Relaxed crystal structures

W2C (P-31m), relaxed in PBEsol:
{"group": "P-31m", "cell": {"a": 5.199, "c": 4.739}, "sites": [["W", "6k", 0.3321, 0, 0.2476], ["C", "1a", 0, 0, 0], ["C", "2d", "1/3", "2/3", 0.5]]}
